Relaxed point defects in Sc4HfN5 (Immm)

Each is one defect in a periodic cell, named by the atoms that it adds and removes. Nearby atoms may have rearranged, and its site needn't be the most stable one. Unless it was free, the lattice is the bulk crystal's, which may come from another functional.

One interstitial O atom (Hf7N35OSc28), relaxed in LDA with the lattice free:
71
Lattice="-3.1543 -8.8953 0.0015 -4.7313 2.2224 7.8809 -4.7314 2.2251 -7.8817" pbc="T T T"
Hf -7.885 -6.669 -7.877
Sc -6.311 -4.444 -6.272
N -6.322 -2.223 -6.331
Sc -6.304 -0.002 -6.278
Sc -7.887 -6.653 -4.72
N -7.868 -4.415 -4.746
Sc -7.892 -2.229 -4.71
Sc -4.725 -2.228 -4.712
N -4.734 -0.01 -4.727
N -6.31 2.401 -3.416
N -6.296 -6.666 -3.157
Sc -9.465 -4.442 -3.2
Sc -6.306 -4.439 -3.177
N -9.483 -2.23 -3.174
N -6.307 -2.232 -3.167
N -3.136 -2.25 -3.174
Sc -6.31 -0.02 -3.204
Sc -3.137 -0.019 -3.164
Sc -7.864 -6.667 -1.613
Sc -4.724 -6.675 -1.607
Sc -7.912 -2.23 -1.611
Sc -4.709 -2.233 -1.613
N -8.122 -0.167 -1.552
N -4.493 -0.168 -1.552
O -6.305 1.115 -1.619
Sc -7.901 2.23 -1.614
N -7.879 -4.455 -1.537
N -4.735 -4.459 -1.541
N -11.037 -4.445 -1.539
N -1.537 -0.008 -1.544
N -6.298 -6.666 -0.005
N -3.156 -6.673 -0.001
Hf -9.463 -4.457 0.022
Hf -6.306 -4.44 -0.002
Hf -3.152 -4.448 0
N -9.483 -2.23 0.019
N -6.308 -2.223 -0.001
N -3.134 -2.25 0.016
Hf -9.471 -0.014 -0.008
Hf -6.31 -0.012 0.002
Hf -3.142 -0.018 -0.013
N -9.467 2.225 -0.004
N -6.31 2.37 0.238
N -11.045 -4.426 1.549
N -4.737 -4.448 1.536
N -7.88 -0.006 1.538
N -4.741 -0.007 1.522
N -1.557 -0.002 1.514
Sc -7.891 -6.658 1.615
Sc -4.732 -6.663 1.595
N -7.869 -4.42 1.551
Sc -7.892 -2.228 1.608
Sc -4.723 -2.227 1.611
Sc -7.875 2.236 1.62
N -6.321 -6.644 3.139
N -6.314 -2.223 3.142
N -3.157 -2.229 3.138
Sc -9.466 -4.441 3.192
Sc -6.311 -4.446 3.17
N -9.461 -2.224 3.156
Sc -6.304 -0.004 3.177
Sc -3.146 0.018 3.154
N -6.297 2.223 3.181
Sc -7.886 -6.671 4.701
N -7.887 -4.449 4.726
Sc -7.884 -2.227 4.708
Sc -4.744 -2.24 4.715
N -4.738 -0.001 4.72
Sc -6.321 -4.46 6.272
N -6.341 -2.229 6.339
Sc -6.294 -0.014 6.27
